Relaxed point defects in BaGe2O5 (Cmce)

Each is one defect in a periodic cell, named by the atoms that it adds and removes. Nearby atoms may have rearranged, and its site needn't be the most stable one. Unless it was free, the lattice is the bulk crystal's, which may come from another functional.

One interstitial S atom (Ba12Ge24O60S, charge +4), loosely relaxed in r2SCAN:
97
Lattice="-8.319 -4.937 0 8.319 -4.937 0 0 0 14.3577" pbc="T T T"
S 5.203 -4.854 0.089
Ba 0.155 -8.17 0.717
O 4.303 -5.705 0.909
Ba -2.78 -3.243 1.218
O -1.441 -5.869 1.309
O -4.12 -5.808 1.304
O 1.43 -5.887 1.377
Ba 2.769 -3.355 1.423
O 5.658 -3.391 1.448
O 2.743 -8.195 1.457
O -0.002 -3.296 1.51
O 1.365 -0.886 1.455
O -1.209 -0.717 1.585
Ge -0.028 -5.025 2.035
Ge -5.522 -4.955 2.073
Ge -2.833 -6.547 2.516
Ge 2.58 -6.771 2.731
Ge 0.004 -1.713 2.692
Ge 6.545 -4.365 2.807
O 2.695 -5.079 3.411
O -2.761 -4.966 3.393
O -1.45 -7.547 3.454
O 4.142 -7.355 3.475
O -4.168 -7.332 3.542
O 8.194 -4.932 3.587
O -1.417 -2.412 3.643
O 1.258 -7.515 3.666
O 1.352 -2.424 3.683
O -0.082 -5.086 3.77
O -5.572 -4.966 3.813
O 5.369 -4.943 3.915
Ge -2.849 -1.716 4.584
Ge 2.786 -1.692 4.614
Ge -0.023 -6.674 4.674
Ge -2.82 -4.991 5.138
Ge 2.746 -4.998 5.165
Ge -0.036 -0.051 5.373
O -2.839 -3.297 5.718
O 2.768 -3.293 5.719
O -0.088 -8.197 5.841
O -4.227 -5.86 5.844
O -1.416 -5.92 5.79
O 1.305 -5.851 5.849
O 4.126 -5.918 5.85
O -1.476 -0.926 5.924
O 1.42 -0.905 5.908
Ba -0.038 -3.354 6.031
Ba -5.583 -3.345 6.092
Ba 5.473 -3.332 6.174
Ba 5.478 -6.543 8.199
Ba -5.582 -6.523 8.273
Ba -0.031 -6.516 8.342
O 1.42 -8.964 8.445
O -1.468 -8.946 8.435
O -4.223 -4.016 8.494
O -1.402 -3.966 8.54
O 1.313 -4.017 8.495
O 4.134 -3.951 8.509
O -0.069 -1.669 8.494
O -2.831 -6.576 8.637
O 2.767 -6.574 8.625
Ge -0.029 -9.825 8.992
Ge -2.812 -4.874 9.205
Ge 2.747 -4.87 9.188
Ge 2.792 -8.178 9.737
Ge -0.027 -3.188 9.681
Ge -2.834 -8.157 9.776
O 5.382 -4.928 10.446
O -5.563 -4.905 10.536
O -0.048 -4.791 10.571
O -1.401 -7.46 10.716
O 1.364 -7.451 10.676
O 1.278 -2.356 10.672
O 8.198 -4.944 10.778
O -4.158 -2.542 10.783
O -1.418 -2.337 10.821
O -2.74 -4.884 10.949
O 2.719 -4.784 10.943
O 4.16 -2.513 10.884
Ge 6.539 -5.523 11.567
Ge 2.591 -3.088 11.622
Ge 0.018 -8.165 11.671
Ge -2.8 -3.293 11.828
Ge -5.509 -4.905 12.277
Ge 0.008 -4.857 12.306
O 0.032 -6.582 12.845
O 7.11 -4.222 12.78
O -2.626 -1.65 12.837
O 1.381 -8.977 12.903
Ba 2.844 -6.491 12.934
O 2.747 -1.666 12.892
O -4.103 -4.06 13.037
O -1.401 -4.023 13.032
O 1.458 -3.982 12.974
Ba -2.756 -6.588 13.093
O 4.312 -4.067 13.561
Ba 0.145 -1.704 13.616

One interstitial S atom (Ba12Ge24O60S, charge -1, atomic moments summing to 0.8 μB), loosely relaxed in r2SCAN:
97
Lattice="-8.319 -4.937 0 8.319 -4.937 0 0 0 14.3577" pbc="T T T"
Ba 0.02 -8.231 1.144
Ba -2.758 -3.333 1.112
O -4.113 -5.791 1.403
O -1.406 -5.795 1.424
O 1.443 -5.812 1.406
Ba 2.698 -3.236 1.441
O -1.292 -0.883 1.363
O 1.347 -0.885 1.388
O 2.729 -8.215 1.501
O -0.006 -3.254 1.492
O -2.649 -8.069 1.645
O 4.171 -6.149 1.667
Ge 5.549 -4.947 1.985
Ge -5.55 -4.954 2.082
Ge 0.022 -4.957 2.095
Ge -0.055 -1.652 2.647
Ge 2.743 -6.672 2.731
Ge -2.76 -6.584 2.724
O 8.289 -4.921 3.44
O 2.717 -4.971 3.499
O -2.802 -4.915 3.483
O 1.306 -7.361 3.638
O -1.457 -2.41 3.592
O -4.208 -7.313 3.662
O 1.318 -2.375 3.684
O -1.426 -7.296 3.779
O 5.516 -4.956 3.756
O -5.591 -4.939 3.824
O -0.016 -4.927 3.84
O 4.027 -7.405 3.861
Ge 5.507 -6.59 4.6
Ge 2.741 -1.639 4.647
Ge -0.008 -6.575 4.672
Ge -0.007 -9.854 5.183
Ge -2.767 -4.916 5.232
Ge 2.777 -4.934 5.235
O 0.009 -8.171 5.823
O -2.75 -3.22 5.823
O 2.75 -3.221 5.801
O -1.429 -0.859 5.845
O -6.904 -5.774 5.887
O -4.202 -5.785 5.892
O -1.335 -5.752 5.934
O 1.35 -5.805 5.912
O 4.219 -5.752 5.915
Ba -0.011 -3.272 6.044
Ba 5.551 -3.298 6.041
Ba -5.544 -3.29 6.091
Ba -5.541 -6.56 8.239
Ba 0.019 -6.586 8.341
Ba -2.751 -1.653 8.303
O 4.252 -4.16 8.386
O -1.316 -4.115 8.45
O -1.394 -8.995 8.463
O -2.717 -6.642 8.516
O -6.875 -4.081 8.477
O -4.174 -4.075 8.481
O 1.381 -4.053 8.473
O 0.015 -1.699 8.537
O 2.783 -6.648 8.576
Ge 2.818 -4.928 9.137
Ge -2.751 -4.959 9.151
Ge 0.01 -0.006 9.156
Ge -2.784 -8.218 9.712
Ge 2.778 -8.222 9.736
Ge 0.008 -3.292 9.707
O 3.983 -2.496 10.343
O 5.584 -4.962 10.496
O -5.552 -4.932 10.54
O 0.014 -4.94 10.539
O -1.41 -2.573 10.609
O -1.431 -7.482 10.746
O 1.37 -7.478 10.708
O -4.179 -2.567 10.748
O 1.304 -2.504 10.752
O -2.774 -4.972 10.9
O 2.761 -4.91 10.879
O 0.011 -0.007 10.896
Ge 2.776 -3.187 11.593
Ge -0.005 -8.216 11.703
Ge -2.725 -3.302 11.672
Ge 5.666 -4.954 12.259
Ge -5.5 -4.928 12.282
Ge 0.09 -4.918 12.283
O 4.399 -3.582 12.415
O -2.631 -1.794 12.76
O 2.794 -1.678 12.845
O 0.038 -6.624 12.879
O -1.21 -9.017 12.958
O 1.395 -9.018 12.982
O -4.064 -4.098 12.991
O -1.346 -4.079 12.958
O 1.527 -4.07 12.964
Ba 2.755 -6.673 13.061
Ba 0.073 -1.659 13.227
Ba -2.701 -6.515 13.344
S 4.584 -4.715 14.223

One interstitial S atom (Ba12Ge24O60S, charge +1, atomic moments summing to 0.8 μB), loosely relaxed in r2SCAN:
97
Lattice="-8.319 -4.937 0 8.319 -4.937 0 0 0 14.3577" pbc="T T T"
Ba 2.845 -3.334 0.832
O 6.914 -5.593 1.043
Ba -2.89 -3.381 0.982
Ba -0.005 -8.166 1.077
O -1.455 -5.813 1.291
O -0.15 -3.208 1.321
O 1.311 -0.982 1.349
O -4.178 -5.874 1.373
O 4.079 -5.848 1.439
O 1.44 -5.696 1.354
O 2.744 -8.241 1.496
O 5.511 -3.274 1.492
Ge -0.055 -4.901 1.966
Ge -5.603 -5.016 2.065
Ge 5.542 -5.005 2.127
Ge -0.314 -1.513 2.277
Ge -2.765 -6.632 2.597
Ge 2.76 -6.588 2.645
O -1.952 -2.032 3.01
O 8.168 -4.852 3.24
O -2.815 -4.933 3.37
O 1.331 -7.307 3.505
O -1.363 -7.299 3.583
O 2.81 -4.92 3.589
S 1.676 -3.116 3.555
O -4.031 -7.33 3.737
O -0.067 -4.91 3.734
O 3.963 -7.301 3.826
O -5.698 -5.101 3.809
O 0.38 -2.243 3.826
O 5.393 -4.842 3.876
Ge 0.031 -6.611 4.562
Ge 5.493 -6.561 4.587
Ge -5.296 -6.612 4.821
Ge 0.126 -0.112 4.975
Ge -2.646 -4.936 5.104
Ge 2.899 -4.97 5.364
O 0.112 -8.279 5.646
O -2.609 -3.235 5.655
O -1.314 -0.962 5.679
O -1.255 -5.823 5.838
O 1.399 -5.821 5.869
O -4.066 -5.732 5.92
O 1.512 -0.959 5.854
O 4.311 -5.85 6.012
O 3.01 -3.283 6.021
Ba -2.586 -8.281 6.076
Ba -5.512 -3.338 6.084
Ba 0.058 -3.334 6.288
Ba -5.475 -6.595 8.384
Ba 0.058 -6.587 8.351
Ba -2.726 -1.643 8.355
O -1.366 -9.024 8.486
O -6.838 -4.074 8.498
O -4.149 -4.074 8.492
O -1.302 -4.076 8.511
O 1.403 -4.086 8.527
O 4.267 -4.084 8.528
O -2.717 -6.644 8.592
O 2.818 -6.644 8.595
O 0.049 -1.711 8.602
Ge -8.261 -4.94 9.179
Ge -2.73 -4.944 9.18
Ge 2.837 -4.947 9.195
Ge -2.72 -8.222 9.76
Ge -5.5 -3.28 9.761
Ge 0.046 -3.281 9.783
O -5.499 -4.939 10.563
O 0.044 -4.94 10.571
O 5.608 -4.941 10.567
O -1.328 -7.47 10.723
O -4.113 -2.534 10.735
O 1.436 -2.531 10.743
O 1.44 -7.48 10.763
O -1.335 -2.538 10.762
O 4.217 -2.54 10.757
O -8.263 -4.936 10.921
O -2.73 -4.936 10.924
O 2.821 -4.945 10.938
Ge 0.036 -8.216 11.73
Ge -2.739 -3.277 11.721
Ge 2.817 -3.278 11.709
Ge -5.528 -4.936 12.304
Ge 0.022 -4.937 12.312
Ge 5.596 -4.942 12.307
O 0.036 -6.634 12.907
O -2.754 -1.707 12.895
O 2.81 -1.705 12.889
O -1.309 -8.984 12.968
O 1.374 -9.019 13.011
O -4.103 -4.075 12.98
O -1.406 -4.079 12.993
O 1.456 -4.074 12.978
O 4.165 -4.087 12.983
Ba -2.729 -6.573 13.144
Ba 0.019 -1.638 13.123
Ba 2.789 -6.592 13.159

One interstitial S atom (Ba12Ge24O60S, charge +3, atomic moments summing to 0.8 μB), loosely relaxed in r2SCAN:
97
Lattice="-8.319 -4.937 0 8.319 -4.937 0 0 0 14.3577" pbc="T T T"
Ba 0.149 -8.12 0.722
O 4.136 -5.768 0.9
Ba -2.785 -3.198 1.216
O -1.412 -5.753 1.353
O 1.424 -5.821 1.399
O -4.111 -5.727 1.352
Ba 2.843 -3.303 1.446
O 2.731 -8.146 1.462
O 0.02 -3.213 1.531
O 1.364 -0.823 1.458
O -2.601 -8.059 1.599
O 7.095 -5.549 1.591
Ge -5.526 -4.896 2.095
Ge -0.004 -4.937 2.078
Ge -2.799 -6.479 2.568
Ge 2.602 -6.69 2.704
Ge 0.008 -1.624 2.688
Ge 6.534 -4.25 2.811
O 2.712 -5.011 3.43
O -2.747 -4.896 3.443
O 4.152 -7.293 3.473
O -0.122 -9.792 3.596
O -1.409 -7.451 3.613
O -4.161 -7.253 3.608
O -1.408 -2.345 3.635
O 1.298 -7.433 3.684
O 1.349 -2.347 3.694
O -0.05 -5.009 3.815
O -5.579 -4.903 3.837
O 5.383 -4.875 3.924
Ge -5.535 -6.57 4.637
Ge 5.481 -6.594 4.573
Ge -0.015 -6.628 4.687
Ge 2.748 -4.952 5.182
Ge -2.806 -4.945 5.187
Ge 8.295 -4.935 5.38
O -2.827 -3.234 5.729
O 2.764 -3.248 5.747
O -0.046 -8.155 5.885
O 4.138 -5.87 5.852
O -4.224 -5.8 5.887
O -1.396 -5.85 5.851
O 1.318 -5.808 5.878
O -1.465 -0.876 5.927
O 1.425 -0.864 5.926
Ba -0.031 -3.312 6.021
Ba 2.745 -8.241 6.078
Ba 5.483 -3.287 6.17
Ba 5.484 -6.58 8.183
Ba -5.574 -6.564 8.275
Ba -0.031 -6.556 8.331
O -1.465 -8.992 8.428
O 1.424 -9.004 8.426
O -4.224 -4.067 8.467
O 1.319 -4.06 8.475
O -1.396 -4.021 8.498
O 4.138 -3.999 8.5
O -0.045 -1.713 8.467
O -2.827 -6.635 8.623
O 2.764 -6.62 8.606
Ge 8.296 -4.934 8.973
Ge -2.806 -4.924 9.164
Ge 2.748 -4.916 9.172
Ge -5.536 -3.297 9.717
Ge -0.016 -3.241 9.665
Ge 5.481 -3.274 9.781
O 5.38 -4.991 10.432
O -5.582 -4.964 10.516
O -0.05 -4.86 10.535
O -1.409 -7.523 10.72
O 1.348 -7.52 10.657
O -4.163 -2.616 10.747
O -1.412 -2.418 10.733
O 1.296 -2.435 10.67
O -0.121 -0.077 10.758
O -2.748 -4.973 10.908
O 2.712 -4.857 10.924
O 4.15 -2.574 10.878
Ge 6.536 -5.618 11.54
Ge 2.601 -3.177 11.648
Ge 0.008 -8.242 11.666
Ge -2.798 -3.39 11.783
Ge -5.526 -4.97 12.258
Ge -0.002 -4.932 12.272
O 0.022 -6.654 12.822
O 7.096 -4.32 12.762
O -2.595 -1.811 12.751
O 1.365 -9.04 12.895
Ba 2.846 -6.564 12.908
O 2.73 -1.721 12.889
O -4.11 -4.142 13
O -1.411 -4.116 12.995
O 1.426 -4.049 12.953
Ba -2.784 -6.668 13.136
O 4.137 -4.092 13.462
Ba 0.15 -1.749 13.632
S 5.069 -4.935 14.355

One interstitial Cu atom (Ba12CuGe24O60, charge +1), loosely relaxed in r2SCAN:
97
Lattice="-8.319 -4.937 0 8.319 -4.937 0 0 0 14.3577" pbc="T T T"
Ba 2.735 -3.294 0.859
Ba 0.023 -8.261 1.103
Ba -2.753 -3.319 1.095
O 1.451 -5.857 1.345
O -1.391 -5.78 1.279
O 4.109 -5.816 1.314
O -1.297 -0.929 1.265
O 1.377 -0.894 1.305
O -2.789 -8.195 1.413
O -4.107 -5.875 1.359
O -5.531 -3.294 1.427
O 0.052 -3.274 1.435
Ge 5.601 -5.003 1.908
Ge -5.53 -4.992 2.04
Ge 0.043 -4.969 2.039
Ge -2.67 -6.532 2.537
Ge 2.762 -6.703 2.598
Ge 0.065 -1.71 2.585
O -2.702 -4.883 3.361
O 0.049 -0.041 3.366
O -1.311 -7.362 3.453
O 4.204 -7.352 3.539
O 2.614 -5.087 3.506
Cu 3.965 -3.851 3.452
O 1.516 -2.407 3.539
O 1.406 -7.399 3.639
O -1.308 -2.42 3.599
O 5.65 -5.006 3.687
O -3.94 -7.074 3.829
O 0.006 -4.974 3.783
O -5.514 -4.915 3.783
Ge -0.024 -6.647 4.558
Ge -2.745 -1.723 4.552
Ge -5.589 -6.525 4.664
Ge -2.836 -4.978 5.106
Ge 8.264 -4.957 5.107
Ge 2.698 -5.002 5.294
O -0.056 -8.206 5.722
O -2.792 -3.27 5.712
O -1.418 -5.868 5.783
O 4.189 -5.828 5.836
O 2.737 -3.254 5.788
O -1.469 -0.876 5.824
O 1.365 -0.878 5.832
O 1.264 -5.842 5.927
O -4.273 -5.733 5.923
Ba -0.059 -3.316 6.037
Ba 2.742 -8.245 6.07
Ba 5.545 -3.293 6.183
Ba -5.57 -6.554 8.348
Ba -0.011 -6.56 8.349
Ba 5.532 -6.566 8.328
O -1.437 -8.982 8.507
O 1.414 -8.989 8.496
O -1.361 -4.055 8.485
O 1.331 -4.05 8.488
O 4.186 -4.053 8.497
O -4.213 -4.039 8.509
O -2.783 -6.616 8.599
O 2.764 -6.615 8.591
O -0.02 -1.676 8.59
Ge -0.011 -9.849 9.185
Ge -2.788 -4.908 9.183
Ge 2.756 -4.913 9.178
Ge -2.782 -8.188 9.775
Ge 2.763 -8.188 9.769
Ge -0.017 -3.252 9.753
O -5.561 -4.91 10.573
O -0.014 -4.912 10.557
O 5.533 -4.914 10.564
O 1.372 -7.449 10.745
O -1.403 -2.515 10.74
O 1.37 -2.512 10.737
O 4.146 -2.505 10.737
O -1.406 -7.451 10.769
O -4.181 -2.515 10.77
O -0.015 -9.847 10.93
O -2.784 -4.912 10.927
O 2.76 -4.914 10.92
Ge -0.006 -8.189 11.735
Ge -2.782 -3.254 11.733
Ge 2.762 -3.251 11.701
Ge -5.549 -4.909 12.314
Ge -0.014 -4.917 12.299
Ge 5.543 -4.916 12.305
O -0.004 -6.615 12.904
O -2.779 -1.678 12.907
O 2.767 -1.682 12.891
O -1.355 -8.995 13.009
O 1.341 -8.987 13.002
O -4.121 -4.063 13.015
O 1.414 -4.056 12.979
O 4.113 -4.051 12.979
O -1.432 -4.049 12.995
Ba -0.013 -1.617 13.139
Ba -2.766 -6.56 13.157
Ba 2.769 -6.571 13.164

One interstitial Cu atom (Ba12CuGe24O60, charge +3), loosely relaxed in r2SCAN:
97
Lattice="-8.319 -4.937 0 8.319 -4.937 0 0 0 14.3577" pbc="T T T"
Cu 5.646 -4.96 0.299
Ba 2.626 -3.145 0.838
O -1.242 -0.919 1.107
Ba -0.062 -8.277 1.232
Ba -2.737 -3.206 1.184
O -6.95 -5.736 1.28
O -4.098 -5.749 1.316
O -1.368 -5.733 1.304
O 2.775 -8.12 1.441
O 1.52 -5.761 1.411
O 0.022 -3.231 1.403
O -2.856 -8.077 1.527
O 4.306 -5.437 1.479
Ge -5.53 -4.913 2.004
Ge 0.045 -4.903 2.053
Ge -2.696 -6.464 2.501
Ge -0.013 -1.632 2.546
Ge 2.703 -6.651 2.653
Ge 4.651 -4.196 2.833
O -8.268 -4.942 3.382
O -2.759 -4.896 3.398
O -1.379 -7.271 3.536
O 4.194 -7.256 3.519
O 2.954 -4.898 3.464
O 4.19 -2.507 3.522
O 1.425 -2.407 3.476
O -1.374 -2.373 3.552
O 1.397 -7.336 3.671
O -5.461 -4.979 3.745
O 0.096 -4.94 3.793
O 5.725 -4.858 3.989
Ge -0.046 -6.604 4.603
Ge -2.737 -1.669 4.581
Ge 2.706 -1.683 4.566
Ge -2.795 -4.966 5.143
Ge 8.27 -4.962 5.127
Ge 2.756 -4.968 5.273
O -0.048 -8.198 5.727
O -2.805 -3.257 5.706
O 2.761 -3.244 5.736
O -4.205 -5.885 5.779
O -1.367 -5.815 5.837
O 1.406 -0.891 5.786
O 1.325 -5.826 5.875
O 4.181 -5.845 5.877
O -1.402 -0.943 5.879
Ba -5.576 -3.339 6.041
Ba -0.028 -3.321 6.036
Ba 5.557 -3.303 6.219
Ba 2.718 -1.638 8.25
Ba 0.015 -6.564 8.288
Ba -2.795 -1.663 8.264
O -1.432 -8.958 8.548
O 1.4 -9.016 8.499
O -4.218 -4.098 8.468
O -1.374 -4.093 8.474
O 1.337 -4.086 8.502
O 4.162 -4.022 8.549
O 2.784 -6.629 8.59
O -0.056 -1.69 8.581
O -2.795 -6.661 8.659
Ge -2.797 -4.942 9.181
Ge 2.76 -4.943 9.211
Ge 8.295 -4.939 9.2
Ge -5.53 -3.294 9.721
Ge -0.066 -3.293 9.711
Ge -2.786 -8.216 9.794
O -5.59 -4.955 10.545
O 5.532 -5.004 10.473
O 0.016 -4.947 10.549
O 1.318 -2.477 10.646
O 1.422 -7.422 10.687
O -4.175 -2.585 10.747
O -1.416 -2.584 10.749
O -1.449 -7.549 10.927
O -2.793 -4.996 10.922
O 4.206 -2.625 10.943
O -0.059 -9.836 10.963
O 2.818 -4.907 10.98
Ge 2.611 -3.202 11.623
Ge 0.117 -8.149 11.671
Ge -2.799 -3.355 11.729
Ge 5.497 -5.11 12.175
Ge -0.028 -4.958 12.289
Ge -5.573 -4.943 12.286
O 0.026 -6.662 12.906
O 1.421 -4.061 12.939
O -2.815 -1.83 12.874
O 2.707 -1.727 12.867
O 1.308 -8.997 12.964
O -4.155 -4.132 13.006
O -1.444 -4.132 12.998
Ba -0.048 -1.662 13.136
Ba -2.776 -6.596 13.191
Ba 2.741 -6.634 13.221
O 6.778 -4.34 13.237
O 4.305 -4.369 13.332

One interstitial Cu atom (Ba12CuGe24O60, charge -1), loosely relaxed in r2SCAN:
97
Lattice="-8.319 -4.937 0 8.319 -4.937 0 0 0 14.3577" pbc="T T T"
Ba -2.747 -3.325 1.126
Ba 2.771 -3.296 1.062
Ba 0.01 -8.277 1.198
O 3.944 -5.966 1.224
Ge 5.586 -5.064 1.159
O -1.106 -1.06 1.181
O 1.399 -5.877 1.327
O -1.391 -5.778 1.336
O -4.072 -5.736 1.31
O 2.734 -8.242 1.446
O -2.779 -8.049 1.386
O 0.094 -3.307 1.44
O 1.443 -0.948 1.367
Ge -5.512 -4.974 2.068
Ge 0.048 -4.97 2.051
Ge -2.719 -6.535 2.524
Ge 2.764 -6.651 2.559
Ge 0.021 -1.708 2.571
O 5.698 -5.286 3.134
O -8.269 -4.961 3.367
O 2.698 -4.964 3.391
O -2.772 -4.927 3.417
O -4.267 -7.148 3.524
O 4.1 -7.396 3.611
O -1.437 -7.33 3.634
O 1.366 -7.341 3.611
Cu 4.675 -3.898 3.586
O -1.314 -2.518 3.588
O 1.356 -2.407 3.679
O -0.016 -4.961 3.798
O -5.567 -4.906 3.819
Ge -2.742 -1.693 4.392
Ge -0.019 -6.61 4.594
Ge 2.698 -1.605 4.649
Ge -0.013 -9.852 5.098
Ge -2.783 -4.949 5.16
Ge 2.757 -4.921 5.153
O 4.251 -5.735 5.737
O 6.823 -5.73 5.701
O -2.775 -3.234 5.717
O -0.017 -8.173 5.763
O 2.773 -3.217 5.783
O -6.931 -5.759 5.884
O -4.204 -5.815 5.874
O -1.359 -5.802 5.878
O 1.35 -5.789 5.871
Ba 2.793 -8.193 6.013
Ba -0.033 -3.28 6.008
Ba -2.742 -8.203 6.332
Ba -5.526 -6.569 8.378
Ba 0.002 -6.571 8.379
Ba 5.555 -6.576 8.361
O 1.427 -8.999 8.506
O -4.191 -4.063 8.486
O -1.334 -4.06 8.488
O 1.369 -4.067 8.5
O -2.76 -6.634 8.644
O 2.776 -6.619 8.59
O 4.251 -4.12 8.632
O 6.867 -4.123 8.632
O 0.019 -1.681 8.591
Ge -8.285 -4.935 9.245
Ge -2.763 -4.923 9.188
Ge 2.766 -4.936 9.241
Ge 2.783 -8.195 9.764
Ge 0.015 -3.256 9.761
Ge 5.563 -3.328 9.976
O -5.528 -4.905 10.577
O 0.013 -4.905 10.571
O 1.395 -7.448 10.737
O -4.142 -2.506 10.712
O -1.371 -2.505 10.719
O 1.414 -2.512 10.725
O -1.343 -7.412 10.778
O 4.149 -2.472 10.774
O -2.756 -4.885 10.929
O -8.264 -4.904 10.979
O 2.75 -4.907 10.975
O 5.565 -4.853 10.965
Ge -2.759 -3.224 11.737
Ge 0.027 -8.167 11.784
Ge 2.781 -3.232 11.77
Ge -5.529 -4.887 12.327
Ge 0.016 -4.889 12.321
Ge 5.565 -4.867 12.789
O 0.053 -6.569 12.919
O -2.76 -1.779 12.949
O 2.755 -1.636 12.917
O 1.396 -8.941 13.024
O -1.412 -4.05 13
O -4.1 -4.046 12.997
O 1.41 -4 13.011
O -1.202 -8.858 13.087
O 4.011 -3.925 13.073
Ba 2.783 -6.554 13.181
Ba -2.751 -6.509 13.217
Ba 0.021 -1.614 13.153

One interstitial Cu atom (Ba12CuGe24O60, atomic moments summing to 0.8 μB), loosely relaxed in r2SCAN:
97
Lattice="-8.319 -4.937 0 8.319 -4.937 0 0 0 14.3577" pbc="T T T"
Ba 2.734 -3.292 0.89
Ba 0.021 -8.259 1.14
Ba -2.755 -3.316 1.13
O -4.11 -5.865 1.349
O -1.394 -5.777 1.272
O 1.45 -5.847 1.339
O 4.1 -5.815 1.306
O -1.294 -0.929 1.254
O 1.373 -0.887 1.293
O -2.791 -8.185 1.39
O -5.535 -3.288 1.406
O 0.049 -3.272 1.407
Ge 5.598 -4.996 1.885
Ge -5.534 -4.983 2.028
Ge 0.04 -4.961 2.028
Ge -2.672 -6.528 2.537
Ge 2.76 -6.696 2.602
Ge 0.064 -1.707 2.579
O -2.7 -4.882 3.374
O 0.055 -0.043 3.379
O -1.313 -7.362 3.457
O 4.207 -7.353 3.535
O 2.62 -5.097 3.548
Cu 3.982 -3.868 3.469
O 1.514 -2.405 3.529
O 1.399 -7.404 3.629
O -1.305 -2.422 3.596
O 5.662 -5.012 3.669
O -3.943 -7.076 3.82
O 0.005 -4.974 3.772
O -5.513 -4.914 3.773
Ge -0.023 -6.647 4.565
Ge -2.742 -1.725 4.557
Ge -5.587 -6.525 4.665
Ge -2.829 -4.976 5.124
Ge 8.265 -4.955 5.124
Ge 2.702 -5.004 5.35
O -0.059 -8.209 5.742
O -2.78 -3.273 5.733
O -1.414 -5.87 5.795
O 4.21 -5.845 5.848
O 2.744 -3.237 5.809
O -1.465 -0.879 5.835
O 1.367 -0.876 5.843
O 1.247 -5.864 5.935
O -4.266 -5.726 5.935
Ba -5.574 -3.309 6.038
Ba -0.048 -3.322 6.005
Ba 5.545 -3.291 6.162
Ba -5.57 -6.553 8.321
Ba -0.015 -6.559 8.326
Ba 5.532 -6.567 8.301
O -1.44 -8.979 8.507
O 1.416 -8.986 8.497
O -1.36 -4.051 8.484
O -4.217 -4.035 8.509
O 1.325 -4.045 8.489
O 4.192 -4.049 8.497
O -2.784 -6.616 8.597
O 2.762 -6.618 8.591
O -0.021 -1.676 8.589
Ge -0.011 -9.848 9.177
Ge -2.789 -4.908 9.172
Ge 2.756 -4.91 9.163
Ge -2.783 -8.188 9.773
Ge 2.761 -8.188 9.767
Ge -0.019 -3.252 9.752
O -5.563 -4.912 10.573
O -0.016 -4.913 10.559
O 5.531 -4.916 10.564
O 1.369 -7.449 10.746
O -1.405 -2.515 10.742
O 1.368 -2.511 10.74
O 4.144 -2.505 10.738
O -1.409 -7.451 10.773
O -4.183 -2.514 10.773
O -0.017 -9.847 10.924
O -2.786 -4.912 10.919
O 2.759 -4.912 10.909
Ge -0.008 -8.191 11.734
Ge -2.784 -3.257 11.731
Ge 2.76 -3.254 11.698
Ge -5.55 -4.911 12.314
Ge -0.015 -4.919 12.301
Ge 5.542 -4.919 12.306
O -0.005 -6.617 12.906
O -2.781 -1.681 12.907
O 2.766 -1.684 12.893
O -1.354 -8.998 13.007
O 1.338 -8.99 12.998
O -4.12 -4.065 13.012
O -1.435 -4.051 12.992
O 1.417 -4.059 12.977
O 4.11 -4.055 12.975
Ba -2.766 -6.56 13.178
Ba 2.766 -6.576 13.185
Ba -0.014 -1.62 13.159

One interstitial Cu atom (Ba12CuGe24O60, charge +2, atomic moments summing to 0.9 μB), loosely relaxed in r2SCAN:
97
Lattice="-8.319 -4.937 0 8.319 -4.937 0 0 0 14.3577" pbc="T T T"
Ba 2.73 -3.286 0.805
Ba 0.037 -8.25 1.061
Ba -2.748 -3.317 1.059
O -4.098 -5.871 1.345
O -1.373 -5.766 1.265
O 4.092 -5.777 1.328
O -1.289 -0.922 1.25
O 1.379 -0.89 1.303
O -2.811 -8.187 1.406
O 1.47 -5.842 1.386
O -5.529 -3.289 1.428
O 0.059 -3.269 1.447
Ge 5.614 -4.995 1.854
Ge -5.52 -4.991 2.026
Ge 0.046 -4.962 2.056
Ge -2.646 -6.521 2.5
Ge 2.763 -6.716 2.602
Ge 0.085 -1.708 2.57
O -2.688 -4.888 3.348
O -1.296 -7.358 3.422
O 0.032 -0.042 3.353
O 4.22 -7.353 3.523
O 1.579 -2.416 3.505
O 2.672 -5.113 3.583
Cu 3.943 -3.856 3.568
O -1.316 -2.373 3.588
O 1.429 -7.388 3.68
O 5.526 -4.936 3.656
O -3.927 -7.097 3.78
O 0.05 -4.968 3.802
O -5.495 -4.911 3.771
Ge -0.038 -6.656 4.561
Ge -2.76 -1.723 4.558
Ge -5.598 -6.494 4.671
Ge -2.832 -4.976 5.089
Ge 8.249 -4.955 5.093
Ge 2.664 -5.067 5.391
O -0.069 -8.214 5.716
O -2.794 -3.275 5.702
O 2.789 -3.29 5.728
O -1.427 -5.876 5.769
O 6.814 -5.79 5.79
O 1.345 -0.896 5.815
O -4.273 -5.758 5.895
O 4.191 -5.848 5.86
O 1.222 -5.87 5.983
Ba -5.586 -3.338 6.114
Ba -0.076 -3.319 6.074
Ba -2.756 -8.211 6.264
Ba -5.57 -6.556 8.39
Ba -0.018 -6.565 8.398
Ba 5.529 -6.569 8.365
O -1.439 -8.986 8.514
O 1.413 -8.996 8.497
O -1.362 -4.055 8.483
O 1.334 -4.052 8.479
O 4.181 -4.056 8.501
O -4.216 -4.046 8.503
O -2.786 -6.617 8.601
O 2.761 -6.618 8.589
O -0.023 -1.679 8.583
Ge -0.011 -9.854 9.188
Ge -2.79 -4.908 9.181
Ge 2.752 -4.917 9.182
Ge -2.782 -8.189 9.784
Ge 2.762 -8.191 9.771
Ge -0.022 -3.253 9.754
O -5.561 -4.91 10.573
O -0.012 -4.909 10.559
O 5.53 -4.915 10.566
O 1.371 -7.449 10.743
O -1.403 -2.512 10.739
O 1.372 -2.511 10.728
O 4.143 -2.503 10.736
O -1.408 -7.451 10.775
O -4.179 -2.513 10.764
O -0.017 -9.847 10.931
O -2.783 -4.91 10.924
O 2.757 -4.915 10.922
Ge -0.005 -8.19 11.736
Ge -2.782 -3.254 11.731
Ge 2.759 -3.251 11.697
Ge -5.548 -4.907 12.314
Ge -0.016 -4.917 12.301
Ge 5.546 -4.917 12.307
O -0.001 -6.614 12.905
O -2.781 -1.678 12.91
O 2.765 -1.682 12.888
O -1.355 -8.995 13.014
O 1.342 -8.987 13.001
O -4.121 -4.06 13.012
O 1.414 -4.053 12.977
O 4.115 -4.051 12.975
O -1.433 -4.047 12.993
Ba -2.765 -6.553 13.123
Ba 2.767 -6.572 13.137
Ba -0.012 -1.618 13.107
